Relaxed structures from a DFT study of one Hf atom on free-standing monolayer 1H-NbS2 with one S vacancy in the upper face

They can include metastable forms and reference structures, such as a clean host or a free molecule. Learned potentials proposed many of the starting structures, and made any amorphous part.

A slab (HfNb16S31, net moment 2 μB), relaxed in rev-vdW-DF2:
48
Lattice="13.3287 0 0 -6.6643 11.543 0 0 0 17" pbc="T T F"
S 13.277 0.019 6.587
S 9.95 0 6.67
S 1.67 2.924 6.671
S 8.297 2.894 6.744
S 11.629 2.91 6.67
S -0.013 5.785 6.745
S -4.977 8.632 6.728
S 1.638 8.644 6.746
S 4.958 8.617 6.671
S -3.31 11.521 6.727
S 4.978 2.893 6.787
S 3.334 5.759 6.804
S 6.638 5.769 6.786
S 9.982 5.77 6.774
S -1.695 8.662 6.757
S -0.016 11.54 6.774
Nb 1.612 0.932 8.121
Nb 6.654 9.664 8.12
Nb 11.613 0.98 8.157
Nb 4.997 0.967 8.324
Nb 8.34 0.987 8.307
Nb -0.021 3.805 8.254
Nb 3.28 3.802 8.34
Nb 9.971 3.811 8.308
Nb -1.665 6.75 8.323
Nb 1.629 6.742 8.334
Nb 8.316 6.714 8.324
Nb 5.002 6.783 8.34
Nb -3.349 9.619 8.328
Nb -0.024 9.594 8.322
Nb 3.348 9.642 8.253
Nb 6.681 3.827 8.351
S 10.073 0.006 9.817
S 1.553 2.747 9.838
S 11.685 2.8 9.817
S 5.052 8.808 9.836
S 6.678 0.005 9.869
S 3.302 0.057 9.925
S 4.974 2.889 9.897
S 8.333 2.873 9.906
S -0.017 5.719 9.87
S 9.989 5.74 9.869
S 3.326 5.764 9.885
S 6.64 5.774 9.897
S 8.256 8.638 9.923
S -1.71 8.671 9.905
S 1.693 8.681 9.869
Hf -5.617 10.927 10.413

A slab (HfNb16S31, net moment 2 μB), relaxed in rev-vdW-DF2:
48
Lattice="13.3287 0 0 -6.6643 11.543 0 0 0 17" pbc="T T F"
S 3.398 0.004 6.419
S 1.684 2.933 6.385
S 3.343 5.765 6.443
S 4.966 8.618 6.384
S 8.359 8.598 6.418
S 5.031 2.878 6.459
S 6.688 5.747 6.46
S -0.03 5.754 6.472
S -1.653 8.651 6.493
S 1.666 8.693 6.471
S 6.701 0.032 6.565
S 9.965 0.064 6.565
S 8.352 2.873 6.62
S 11.591 2.881 6.565
S 9.988 5.723 6.565
S -6.659 11.54 7.009
Nb 1.863 1.1 7.955
Nb 3.343 3.848 7.997
Nb 0.041 3.855 8.034
Nb 6.603 3.883 8.044
Nb 1.675 6.73 7.992
Nb 5.002 6.725 7.997
Nb 6.644 9.379 7.953
Nb -3.352 9.63 8.012
Nb 3.347 9.579 8.033
Nb 4.993 1.001 8.071
Nb 11.527 1.04 8.142
Nb -1.667 6.731 8.071
Nb 8.295 6.719 8.071
Nb 0.004 9.621 8.071
Nb 8.309 0.955 8.189
Nb 9.992 3.87 8.189
S 1.698 2.892 9.597
S 4.952 2.913 9.616
S 0.042 5.791 9.591
S 3.334 5.77 9.55
S 6.617 5.798 9.615
S 1.671 8.611 9.593
S 5.01 8.626 9.597
S -5.02 8.699 9.597
S -1.691 8.672 9.613
S -3.378 11.54 9.596
S -3.341 5.821 9.68
S -0.048 11.526 9.68
S -1.448 2.985 9.762
S 8.108 3.014 9.767
S 3.354 11.304 9.761
Hf 9.973 1.936 10.616

A slab (HfNb16S31, net moment 2 μB), relaxed in rev-vdW-DF2:
48
Lattice="13.3287 0 0 -6.6643 11.543 0 0 0 17" pbc="T T F"
S 6.663 11.523 6.584
S 3.374 0.014 6.676
S 9.947 0.011 6.674
S -1.672 2.947 6.733
S 1.668 2.942 6.732
S -4.99 8.651 6.679
S -1.652 8.658 6.745
S 4.988 8.65 6.675
S 6.663 0.032 6.801
S 4.996 2.901 6.79
S 8.315 2.899 6.786
S -3.336 5.79 6.774
S 0 5.773 6.762
S 3.334 5.788 6.776
S 6.657 5.775 6.754
S 1.651 8.659 6.751
Nb 1.619 0.954 8.125
Nb 11.703 0.955 8.12
Nb 6.666 9.605 8.169
Nb 4.954 0.97 8.338
Nb 8.385 0.973 8.338
Nb 0.005 3.854 8.333
Nb 3.339 3.874 8.333
Nb 9.973 3.871 8.324
Nb -1.65 6.739 8.325
Nb 1.648 6.731 8.328
Nb 5.023 6.765 8.319
Nb 8.297 6.758 8.313
Nb -3.354 9.643 8.256
Nb -0.002 9.611 8.331
Nb 3.368 9.638 8.256
Nb 6.661 3.901 8.355
S -5.053 8.752 9.821
S 5.052 8.753 9.828
S -3.494 11.542 9.832
S 3.492 11.541 9.834
S 6.665 0.022 9.883
S 1.71 2.851 9.932
S 4.994 2.893 9.899
S 8.324 2.893 9.898
S 11.609 2.856 9.92
S -3.355 5.808 9.873
S -0.003 5.754 9.908
S 3.351 5.81 9.883
S 6.66 5.81 9.909
S -1.709 8.689 9.87
S 1.707 8.693 9.867
Hf -0.012 1.247 10.416

A slab (HfNb16S31, net moment 2 μB), relaxed in rev-vdW-DF2:
48
Lattice="13.3287 0 0 -6.6643 11.543 0 0 0 17" pbc="T T F"
S 8.297 2.912 6.739
S -1.633 2.959 6.736
S 3.295 11.514 6.69
S 6.607 0.011 6.772
S 4.949 2.889 6.811
S -0.019 5.772 6.838
S 3.354 5.793 6.814
S 6.669 5.811 6.838
S 9.981 5.784 6.843
S 1.672 8.682 6.801
S -1.742 8.675 6.863
Hf -5.988 10.836 6.891
S -3.558 11.507 6.942
S 1.568 2.717 6.982
S -4.987 8.637 7.046
S 5.261 8.939 6.977
Nb 11.366 1.132 8.231
Nb 8.287 1.019 8.297
Nb 6.671 3.84 8.338
Nb 9.932 3.832 8.347
Nb 4.969 0.932 8.369
Nb 3.304 3.844 8.377
Nb -0.022 3.894 8.434
Nb -1.686 6.742 8.42
Nb 1.672 6.749 8.366
Nb 5.016 6.772 8.38
Nb 3.306 9.633 8.365
Nb -0.034 9.651 8.36
Nb 8.357 6.633 8.487
Nb -3.238 9.572 8.579
Nb 1.958 1.11 8.915
Nb 6.757 9.138 9.067
S 6.548 11.526 9.217
S 6.688 0.034 9.896
S 9.93 0.023 9.894
S 4.992 2.892 9.899
S 8.292 2.871 9.928
S 11.617 2.892 9.934
S 3.351 5.782 9.908
S 1.645 8.682 9.912
S 6.612 5.734 9.965
S 10.034 5.675 9.989
S 0.016 5.811 9.964
S -1.553 8.627 10.028
S 1.626 3.089 10.16
S 4.739 8.613 10.161
S -3.134 11.491 10.212
S -4.725 8.475 10.31

A slab (HfNb16S31, net moment 2 μB), relaxed in rev-vdW-DF2:
48
Lattice="13.3287 0 0 -6.6643 11.543 0 0 0 17" pbc="T T F"
Hf -0.009 1.808 6.4
S 1.831 2.998 7.227
S 11.49 3.002 7.236
S -0.003 5.812 7.317
S -3.324 11.538 7.287
S 3.322 11.539 7.29
S 6.665 0.025 7.372
S 5.035 2.901 7.401
S 8.288 2.906 7.399
S 3.385 5.803 7.401
S 6.664 5.78 7.396
S 9.941 5.804 7.401
S 5.01 8.607 7.385
S 8.322 8.606 7.389
S -1.687 8.658 7.372
S 1.681 8.663 7.381
S 6.666 11.332 7.522
Nb 1.749 1.018 8.843
Nb 11.581 1.019 8.843
Nb 0 3.889 8.836
Nb 4.96 0.962 8.925
Nb 8.36 0.969 8.925
Nb -1.676 6.71 8.931
Nb 1.672 6.703 8.931
Nb -3.368 9.65 8.923
Nb -0.015 9.625 8.922
Nb 3.377 9.648 8.919
Nb 3.368 3.874 8.958
Nb 6.663 3.906 8.987
Nb 9.946 3.881 8.961
Nb 5.049 6.717 9.001
Nb 8.271 6.713 9.002
Nb 6.668 9.465 8.993
S -1.633 2.855 10.416
S 1.627 2.853 10.419
S 3.258 0.021 10.476
S 6.665 0.021 10.473
S 10.066 0.02 10.47
S 4.987 2.866 10.512
S 8.334 2.869 10.515
S -0.003 5.73 10.464
S -3.325 5.779 10.527
S 3.322 5.774 10.525
S -1.679 8.665 10.48
S 1.676 8.669 10.467
S 6.662 5.76 10.6
S -4.979 8.68 10.556
S 4.979 8.677 10.553

A slab (HfNb16S31, net moment 2 μB), relaxed in rev-vdW-DF2:
48
Lattice="13.3287 0 0 -6.6643 11.543 0 0 0 17" pbc="T T F"
S 3.036 11.4 6.695
S -1.585 3.137 6.841
S 4.848 8.513 6.786
S -4.8 8.59 6.841
S 6.562 0.018 7.008
S 8.322 2.952 7.032
S -1.64 8.625 7.034
S 1.576 8.575 6.98
S 3.367 0.033 7.064
S 1.719 2.932 7.1
S 5.006 2.928 7.072
S 3.346 5.735 7.106
S 0.024 5.779 7.089
S 6.671 5.779 7.104
S 9.99 5.753 7.084
S 0.038 0.105 7.782
Nb 11.2 1.127 7.937
Nb 6.645 9.289 8.079
Nb 3.24 9.564 8.424
Nb 8.223 0.993 8.511
Nb 10.006 3.822 8.617
Nb 0.026 3.859 8.629
Nb -1.667 6.725 8.633
Nb 1.707 6.743 8.642
Nb 4.978 6.777 8.634
Nb 8.341 6.754 8.626
Nb -3.281 9.61 8.569
Nb 0.003 9.64 8.582
Nb 5.016 1.023 8.653
Nb 6.651 3.848 8.665
Nb 3.399 3.853 8.701
Nb 1.965 1.127 8.76
S 9.969 0 9.956
S 11.772 2.521 10.02
S 8.227 8.829 10.017
S 1.714 8.714 10.135
S 5.078 8.875 10.056
Hf 5.711 11.317 10.111
S 6.682 0.01 10.16
S 8.362 2.862 10.164
S 10.003 5.743 10.192
S 0.009 5.752 10.194
S 3.367 5.811 10.229
S 6.689 5.816 10.191
S -1.657 8.674 10.168
S 1.654 2.925 10.305
S 5.037 2.902 10.261
S -3.289 11.481 10.265

A slab (HfNb16S31, net moment 2 μB), relaxed in rev-vdW-DF2:
48
Lattice="13.3287 0 0 -6.6643 11.543 0 0 0 17" pbc="T T F"
S 4.627 8.536 6.584
S -4.776 8.741 6.714
S 6.614 5.788 6.802
S -3.35 5.965 6.818
S 9.915 0.04 6.931
S 8.127 2.81 6.886
S 3.185 5.708 6.949
S 4.919 2.868 6.993
S -1.617 3.069 7.046
S 1.482 8.608 6.989
S -1.69 8.74 7.043
S 6.568 0.036 7.063
S -0.081 5.708 7.131
S 3.189 0.134 7.197
S 1.614 2.898 7.216
S 13.182 0.066 7.745
Nb 6.523 9.174 7.766
Nb 9.762 3.94 8.132
Nb 6.562 3.953 8.432
Nb 4.926 6.684 8.375
Nb 8.222 6.791 8.394
Nb 3.171 9.621 8.414
Nb 8.321 0.88 8.588
Nb 11.164 1.323 8.609
Nb 3.352 3.897 8.632
Nb 1.625 6.71 8.591
Nb -1.764 6.795 8.569
Nb -3.354 9.689 8.599
Nb -0.036 9.676 8.629
Nb 4.989 1.027 8.668
Nb 0.042 3.823 8.826
Nb 1.752 1.178 8.972
S 4.984 8.628 9.8
S 9.858 5.776 9.944
S 7.999 8.956 9.881
S 6.65 5.822 9.987
S 9.387 2.65 10.086
S 3.371 5.875 10.112
S 1.648 8.648 10.107
Hf 5.979 10.855 10.09
S 6.679 0.07 10.204
S 5.137 2.972 10.152
S -0.107 5.807 10.21
S -1.739 8.687 10.169
S 3.342 0.003 10.321
S 3.385 11.276 10.262
S -0.481 1.795 10.416
S 1.948 3.151 10.413

A slab (HfNb16S31, net moment 2 μB), relaxed in rev-vdW-DF2:
48
Lattice="13.3287 0 0 -6.6643 11.543 0 0 0 17" pbc="T T F"
S -4.794 8.551 6.018
S 4.792 8.587 6.066
S 1.814 2.932 6.175
S -0.005 5.835 6.159
S 1.589 8.668 6.233
S 3.44 0.066 6.258
S 5.092 2.941 6.344
S 10.036 5.699 6.287
S 3.378 5.795 6.272
S 6.655 5.756 6.324
S -1.619 8.671 6.251
S 6.73 0.067 6.404
S 8.337 2.849 6.414
S 10.177 0.077 6.748
S 0.11 0.046 6.803
Nb 6.678 9.287 7.258
Nb 0.285 4.02 7.673
Nb -1.668 6.739 7.819
Nb 1.674 6.726 7.82
Nb 8.326 6.737 7.805
Nb 4.976 6.791 7.844
Nb 3.101 9.514 7.847
Nb -3.29 9.623 7.758
Nb 5.02 1.044 7.913
Nb 1.95 1.134 7.867
Nb 3.407 3.926 7.863
Nb 9.793 3.919 7.931
Nb -0.032 9.634 7.889
Nb 6.673 3.898 7.981
Nb 8.278 0.943 8.094
S 11.757 2.621 8.253
Hf 11.829 0.083 8.79
S 8.235 8.781 9.183
S 5.129 9.029 9.232
S 1.695 2.968 9.412
S -0.013 5.732 9.369
S 3.354 5.853 9.421
S 6.654 5.923 9.429
S -1.729 8.65 9.393
S -3.366 11.506 9.437
S 4.976 2.951 9.497
S -3.332 5.823 9.45
S 1.591 8.572 9.462
S -0.114 11.526 9.526
S 8.241 2.978 9.678
S 2.888 11.364 9.949
Nb 10.448 2.007 10.208
S 12.51 1.065 10.982

A slab (HfNb16S31, net moment 2 μB), relaxed in rev-vdW-DF2:
48
Lattice="13.3287 0 0 -6.6643 11.543 0 0 0 17" pbc="T T F"
S 7.963 2.716 6.603
S 3.073 11.383 6.651
S -3.248 6.031 6.807
S 4.865 2.841 6.999
S 6.613 5.813 6.952
S -4.948 8.581 6.976
S 1.63 8.571 7.047
S 4.967 8.668 6.972
S -6.356 11.379 6.993
S -0.164 11.436 6.974
S 3.313 5.788 7.097
S -1.655 8.636 7.075
S -3.371 11.521 7.119
S 1.675 2.869 7.162
S 0.03 5.669 7.175
S -1.707 3.029 7.425
Nb 9.443 4.027 7.834
Hf 11.612 0.661 7.914
Nb 8.229 0.89 8.344
Nb 6.558 3.863 8.451
Nb 6.735 9.404 8.515
Nb 3.281 9.611 8.527
Nb 4.974 0.965 8.614
Nb -1.64 6.727 8.634
Nb 8.293 6.702 8.553
Nb 5.053 6.761 8.607
Nb -3.327 9.567 8.646
Nb 0 9.584 8.624
Nb 3.363 3.853 8.662
Nb 1.689 6.749 8.692
Nb 1.75 0.995 8.76
Nb 0.186 3.826 8.875
Nb 10.706 2.687 9.778
S 10.029 0.203 9.945
S 8.296 2.876 9.879
S -0.429 1.571 10.015
S 10.079 5.37 9.957
S 6.725 0.031 10.095
S 6.669 5.729 10.113
S 5.019 8.77 10.124
S 5.079 2.879 10.154
S 3.393 5.829 10.201
S -1.662 8.616 10.213
S 8.332 8.585 10.187
S 1.711 8.709 10.192
S -3.32 11.502 10.246
S 0 5.758 10.294
S 1.953 2.967 10.397

A slab (HfNb16S31, net moment 2 μB), relaxed in rev-vdW-DF2:
48
Lattice="13.3287 0 0 -6.6643 11.543 0 0 0 17" pbc="T T F"
S 2.838 11.225 6.079
S 8.21 2.833 6.328
S -3.31 5.969 6.464
S 6.645 5.812 6.614
S 1.51 8.422 6.588
S 5.18 9.013 6.641
S -0.21 11.444 6.559
S 4.968 2.866 6.692
S 3.324 5.699 6.702
S -1.748 8.662 6.699
S -5.042 8.821 6.812
S 3.236 0.004 6.853
S -0.058 5.541 6.872
S 1.611 2.776 6.989
S 11.771 2.621 7.129
Hf 11.542 0.099 7.182
Nb 9.794 3.964 7.702
Nb 8.223 0.882 7.881
Nb 6.73 3.816 8.133
Nb 3.163 9.358 8.056
Nb 8.31 6.749 8.164
Nb 5.001 6.796 8.18
Nb -0.05 9.571 8.21
Nb 5.065 0.961 8.277
Nb 3.414 3.839 8.331
Nb 1.678 6.641 8.291
Nb -1.68 6.765 8.253
Nb -3.318 9.609 8.391
Nb 1.921 0.973 8.62
Nb 6.722 9.474 8.582
Nb 0.087 3.785 8.695
S 13.052 0.248 9.246
S 3.345 11.438 9.279
Nb 11.049 2.066 9.448
S 8.632 2.767 9.567
S 9.97 5.614 9.597
S 6.82 0.003 9.697
S 6.682 5.744 9.697
S 5.181 2.905 9.806
S 3.432 5.793 9.814
S 1.64 8.61 9.784
S -0.016 5.886 9.939
S -1.619 8.616 9.872
S 4.878 8.604 9.853
S 8.4 8.522 9.976
S -3.122 11.522 10.037
S 1.918 2.908 10.104
S -0.998 3.199 10.921

A slab (HfNb16S31, net moment 2 μB), relaxed in rev-vdW-DF2:
48
Lattice="13.3287 0 0 -6.6643 11.543 0 0 0 17" pbc="T T F"
S -1.596 3.262 6.586
S 3.279 11.298 6.714
S 8.359 2.913 6.792
S 0.162 11.451 6.821
S 1.73 2.935 6.941
S 5.027 3.096 6.89
S -3.322 5.926 6.945
S 6.675 5.848 6.985
S 0.042 5.95 6.991
S 1.739 8.63 7.049
S -3.212 11.399 7.048
S 3.397 5.828 7.075
S -1.694 8.75 7.129
S -4.977 8.686 7.214
S 5.171 8.703 7.2
S 0.113 0.086 7.745
Nb 11.332 1.3 7.763
Nb 5.177 1.114 8.13
Nb 8.419 1.024 8.388
Nb 6.806 3.888 8.423
Nb 9.97 3.932 8.37
Nb 0.063 3.986 8.418
Nb 2.211 1.204 8.61
Nb 3.257 3.884 8.6
Nb 1.717 6.732 8.637
Nb 8.352 6.678 8.63
Nb -1.678 6.774 8.591
Nb 3.393 9.597 8.605
Nb 0.084 9.662 8.572
Nb 5.05 6.7 8.673
Nb -3.392 9.584 8.823
Nb 6.792 9.429 8.971
S 11.627 2.908 9.799
S 6.726 0.113 9.938
S 10.41 0.132 9.883
S 8.37 2.867 9.983
Hf -0.277 0.927 10.088
S 4.235 2.053 10.092
S -3.272 5.679 10.109
S -0.016 5.784 10.111
S 6.658 5.597 10.156
S 3.371 5.718 10.208
S -1.598 8.725 10.212
S 1.716 8.703 10.174
S 1.389 2.962 10.262
S 4.986 8.637 10.326
S 8.407 8.271 10.409
S -4.891 11.052 10.414

A slab (HfNb16S31, net moment 2 μB), relaxed in rev-vdW-DF2:
48
Lattice="13.3287 0 0 -6.6643 11.543 0 0 0 17" pbc="T T F"
S 5.035 3.283 6.604
S 1.66 3.183 6.657
S 0.187 11.334 6.812
S -1.639 2.9 6.976
S 8.394 2.905 6.963
S 6.699 5.903 7.006
S 3.328 5.962 6.977
S 6.37 11.35 6.966
S 3.249 11.541 6.98
S -3.308 5.773 7.1
S -0.062 5.838 7.052
S 1.652 8.653 7.082
S 4.998 8.696 7.122
S -1.764 8.682 7.172
S 8.314 8.655 7.157
S -3.186 11.509 7.427
Nb 5.435 1.348 7.835
Hf 1.422 1.141 7.913
Nb 3.318 3.963 8.347
Nb 11.46 1.002 8.516
Nb 0.026 3.884 8.532
Nb 6.729 3.924 8.458
Nb 8.328 0.999 8.561
Nb 9.997 3.786 8.611
Nb 1.631 6.736 8.624
Nb 5.019 6.743 8.616
Nb -0.016 9.6 8.635
Nb -1.666 6.711 8.693
Nb 8.326 6.712 8.666
Nb 3.287 9.649 8.651
Nb 6.645 9.537 8.756
Nb -3.44 9.466 8.866
Nb 3.636 0.919 9.784
S 1.83 2.749 9.948
S 5.005 2.914 9.881
S 6.285 0.129 9.96
S -5.1 11.13 10.01
S -1.577 2.805 10.127
S 8.297 2.902 10.117
S 3.331 5.7 10.097
S 9.942 0.037 10.191
S 0.016 5.703 10.193
S 6.627 5.704 10.158
S 10.02 5.687 10.204
S 1.637 8.664 10.21
S 4.961 8.663 10.244
S -1.672 8.672 10.292
S 8.266 8.374 10.396

A slab (HfNb16S31, net moment 2 μB), relaxed in rev-vdW-DF2:
48
Lattice="13.3287 0 0 -6.6643 11.543 0 0 0 17" pbc="T T F"
S 1.619 3.337 6.116
S 5.016 3.293 6.205
S 0.177 11.333 6.41
S 8.344 2.923 6.541
S 9.9 0.004 6.583
S 11.63 2.919 6.577
S 6.695 5.932 6.605
S 3.301 5.981 6.552
S 9.959 5.82 6.729
S -0.116 5.874 6.655
S 1.605 8.648 6.684
S 4.93 8.655 6.665
S -1.804 8.696 6.885
S -4.966 8.756 6.89
S 6.397 11.347 6.897
S -3.201 11.455 7.154
Hf 1.502 1.312 7.291
Nb 5.41 1.332 7.404
Nb 3.291 4.019 7.914
Nb 8.309 1.03 8.147
Nb -0.013 3.903 8.105
Nb 6.716 3.968 8.064
Nb 11.382 1.048 8.163
Nb 9.938 3.808 8.218
Nb 1.61 6.705 8.221
Nb 4.975 6.742 8.226
Nb 3.236 9.629 8.246
Nb -1.716 6.689 8.334
Nb 8.264 6.726 8.312
Nb 6.488 9.373 8.341
Nb -0.016 9.601 8.271
Nb -3.388 9.538 8.717
Nb 3.576 0.955 9.449
S 1.698 2.553 9.44
S 4.961 2.933 9.438
S 6.314 0.154 9.518
S -1.631 2.867 9.736
S 8.248 2.908 9.73
S 3.288 5.665 9.704
S 9.885 0.038 9.798
S 0.001 5.678 9.801
S 6.592 5.712 9.787
S 9.946 5.701 9.84
S 1.616 8.648 9.822
S 4.844 8.616 9.897
S 8.101 8.534 10.011
S -1.567 8.554 9.979
S -3.516 10.789 10.884

A slab (HfNb16S31, net moment 2 μB), relaxed in rev-vdW-DF2:
48
Lattice="13.3287 0 0 -6.6643 11.543 0 0 0 17" pbc="T T F"
S -4.391 9.088 6.08
S 3.469 0.215 6.895
S 11.576 3.018 7.029
S 1.753 3.079 6.962
S -0.016 5.841 7.133
S -1.582 8.588 7.061
S 6.731 0.087 7.176
S 5.102 3.028 7.199
S 1.61 8.666 7.22
S 3.234 11.469 7.154
S 8.31 2.915 7.298
S 3.411 5.907 7.301
S 9.85 5.829 7.392
S 6.7 6.084 7.423
Nb 7.314 8.53 7.549
S 4.915 8.722 7.722
S 6.746 11.166 7.748
Nb -3.345 9.738 8.309
Nb 11.587 1.087 8.419
Nb 1.786 1.182 8.383
Nb 0.001 3.863 8.602
Nb 5.023 1.026 8.668
Nb 3.364 3.912 8.724
Nb -1.66 6.724 8.746
Nb -0.081 9.696 8.702
Nb 8.381 0.94 8.811
Nb 9.982 3.835 8.834
Nb 1.6 6.718 8.788
Nb 6.672 3.92 8.866
Nb 3.027 9.609 8.948
Nb 4.869 6.684 9.118
Nb 8.317 6.494 9.281
Hf 5.868 9.94 9.815
S 8.165 8.88 9.867
S 3.201 0.015 10.019
S 1.617 2.803 10.149
S -1.892 8.736 10.128
S -1.552 2.78 10.181
S 6.599 0.034 10.299
S 4.963 2.865 10.303
S -0.041 5.702 10.289
S 8.355 2.841 10.386
S 3.138 5.642 10.442
S 1.381 8.644 10.402
S 3.746 11.528 10.357
S -3.154 5.7 10.529
S 6.554 5.693 10.668
S 4.476 8.393 10.92

A slab (HfNb16S31, net moment 2 μB), relaxed in rev-vdW-DF2:
48
Lattice="13.3287 0 0 -6.6643 11.543 0 0 0 17" pbc="T T F"
S -4.166 9.232 6.003
S 5.446 8.077 6.589
Nb 7.867 7.721 7.078
S 3.38 0.3 7.195
S -1.419 8.608 7.296
S 1.676 3.079 7.36
S 6.763 0.032 7.548
S 5.031 2.916 7.513
S 11.518 3.012 7.487
S -0.003 5.824 7.473
S 3.237 5.82 7.469
S 9.783 5.923 7.546
S 8.33 2.843 7.584
S 6.719 5.565 7.575
S -0.057 0.266 7.68
S 1.836 8.738 7.861
S 3.494 11.222 7.869
Hf 5.599 9.707 8.297
Nb -3.252 9.736 8.383
Nb 1.773 1.224 8.853
Nb 4.967 6.602 8.922
Nb 4.999 0.984 9.01
Nb -0.031 3.91 9.036
Nb 3.32 3.876 9.042
Nb -1.693 6.755 8.992
Nb 11.554 1.319 9.136
Nb -0.08 9.667 9.094
Nb 8.368 0.997 9.184
Nb 6.628 3.779 9.188
Nb 9.906 3.875 9.163
Nb 1.575 6.712 9.158
S 7.874 8.912 9.255
Nb 8.243 6.471 9.455
Nb 2.888 9.826 9.929
S -3.521 11.43 10.295
S 4.879 8.622 10.381
S -2.013 8.767 10.353
S 1.637 2.893 10.589
S -0.104 5.778 10.644
S 3.298 5.79 10.61
S 6.59 0.03 10.66
S 4.894 2.817 10.651
S -1.657 3.049 10.744
S 8.302 2.897 10.761
S 6.42 5.719 10.779
S -3.25 5.846 10.77
S 10.071 0.311 10.997
S 1.246 8.531 10.962

A slab (HfNb16S31, net moment 2 μB), relaxed in rev-vdW-DF2:
48
Lattice="13.3287 0 0 -6.6643 11.543 0 0 0 17" pbc="T T F"
S 5.828 8.3 5.905
S -4.038 9.136 6.004
Nb 7.863 7.8 7.122
S 3.381 0.294 7.176
S -1.342 8.591 7.272
S 1.663 3.046 7.38
S 6.701 0.071 7.509
S 11.483 3.002 7.502
S 0.056 5.826 7.504
S 4.992 2.96 7.569
S 8.225 2.967 7.629
Hf 4.764 9.627 7.571
S 9.893 0.007 7.745
S 3.361 5.851 7.671
S 9.702 6.016 7.666
S 6.605 5.747 7.848
S 2.032 8.751 7.812
S 6.503 11.33 8.009
Nb -3.176 9.727 8.36
Nb 1.665 1.132 8.782
Nb 4.971 0.977 9.008
Nb -0.052 3.873 9.03
Nb -1.646 6.763 8.996
Nb -0.013 9.675 9.04
Nb 11.532 1.239 9.107
Nb 3.282 3.835 9.137
Nb 8.233 1.085 9.202
Nb 9.883 3.914 9.181
Nb 1.61 6.717 9.211
Nb 6.537 3.786 9.295
S 8.076 8.787 9.292
Nb 4.869 6.503 9.414
Nb 8.197 6.429 9.69
S 4.978 8.864 9.907
Nb 2.82 9.932 9.898
S -3.56 11.402 10.25
S -1.91 8.777 10.344
S 1.548 2.76 10.565
S -0.107 5.752 10.65
S 4.837 2.73 10.732
S -1.684 3.019 10.691
S -0.115 11.532 10.663
S 8.284 2.934 10.818
S 3.167 5.657 10.848
S -3.19 5.84 10.844
S 10.055 0.38 10.968
S 1.318 8.525 10.962
S 6.458 5.613 11.095

A slab (HfNb16S31, net moment 2 μB), relaxed in rev-vdW-DF2:
48
Lattice="13.3287 0 0 -6.6643 11.543 0 0 0 17" pbc="T T F"
S 5.608 8.305 5.739
S -4.324 8.908 6.456
Hf 4.905 10.129 7.063
S 3.369 0.217 7.429
S 1.686 3.062 7.604
Nb 7.198 8.204 7.603
S -1.493 8.539 7.568
S 6.624 0.071 7.717
S 9.777 0.111 7.699
S 11.528 2.989 7.712
S 1.703 8.671 7.75
S 5.001 2.978 7.753
S 8.257 2.956 7.849
S 0.015 5.796 7.756
S 3.381 5.85 7.821
S 13.308 0.003 7.874
S 6.724 5.874 7.989
S 9.859 5.854 8.01
Nb -3.264 9.702 8.688
Nb 1.722 1.165 9.045
S 5.193 8.841 9.147
Nb 4.929 1.007 9.236
Nb 11.523 1.115 9.192
Nb -0.038 3.844 9.277
Nb 3.304 3.848 9.335
Nb -1.615 6.714 9.336
Nb -0.051 9.678 9.251
Nb 8.206 1.006 9.379
Nb 9.93 3.825 9.437
Nb 6.574 3.856 9.435
Nb 1.648 6.782 9.368
Nb 3.041 9.77 9.461
Nb 4.842 6.501 9.577
S 8.106 8.769 9.841
Nb 8.317 6.399 9.937
S -3.538 11.422 10.54
S -1.904 8.761 10.63
S 1.598 2.794 10.817
S 6.513 0.007 10.859
S 9.998 0.097 10.936
S 4.893 2.813 10.911
S 11.678 2.824 10.879
S -0.013 5.749 10.899
S 1.494 8.694 10.946
S 8.258 2.876 10.986
S 3.167 5.708 11.047
S -3.154 5.712 11.158
S 6.479 5.686 11.261

A slab (HfNb16S31, net moment 2 μB), relaxed in rev-vdW-DF2:
48
Lattice="13.3287 0 0 -6.6643 11.543 0 0 0 17" pbc="T T F"
S 3.703 0.112 6.592
S -5.354 10.237 6.584
S 1.673 2.892 6.678
S 4.791 8.847 6.738
S 5.142 2.966 6.845
S -0.017 5.692 6.831
S 3.393 5.753 6.795
S -1.691 8.551 6.79
S 6.999 6.822 6.915
S 1.645 8.652 6.891
Hf 5.721 11.302 6.912
S 0.108 11.526 6.892
S 8.364 2.852 7.021
S 11.753 2.45 7.12
S 9.928 5.649 7.067
S 9.957 0.008 7.202
Nb 1.894 0.931 8.031
Nb -3.334 9.674 8.177
Nb 3.383 3.807 8.329
Nb 5.055 0.96 8.371
Nb 0.048 3.792 8.399
Nb -1.663 6.628 8.433
Nb 1.687 6.678 8.367
Nb 4.923 6.763 8.403
Nb 6.728 9.007 8.389
Nb -0.042 9.598 8.412
Nb 8.244 0.932 8.631
Nb 6.693 3.702 8.576
Nb 9.986 3.726 8.616
Nb 3.24 9.486 8.584
Nb 8.288 6.49 8.877
Nb 11.207 1.064 9.236
S 6.646 11.384 9.254
S 1.712 2.699 9.803
S -3.347 11.496 9.787
S 3.312 5.674 9.929
S -1.762 8.624 9.873
S 4.936 2.826 10.014
S 0.057 5.708 9.955
S 1.53 8.52 10.013
S -4.815 8.614 9.955
S 6.493 5.633 10.116
S 4.987 8.566 10.056
S -0.131 11.447 10.057
S 8.314 2.839 10.206
S -3.172 5.666 10.185
S -1.484 3.039 10.29
S 3.039 11.286 10.416
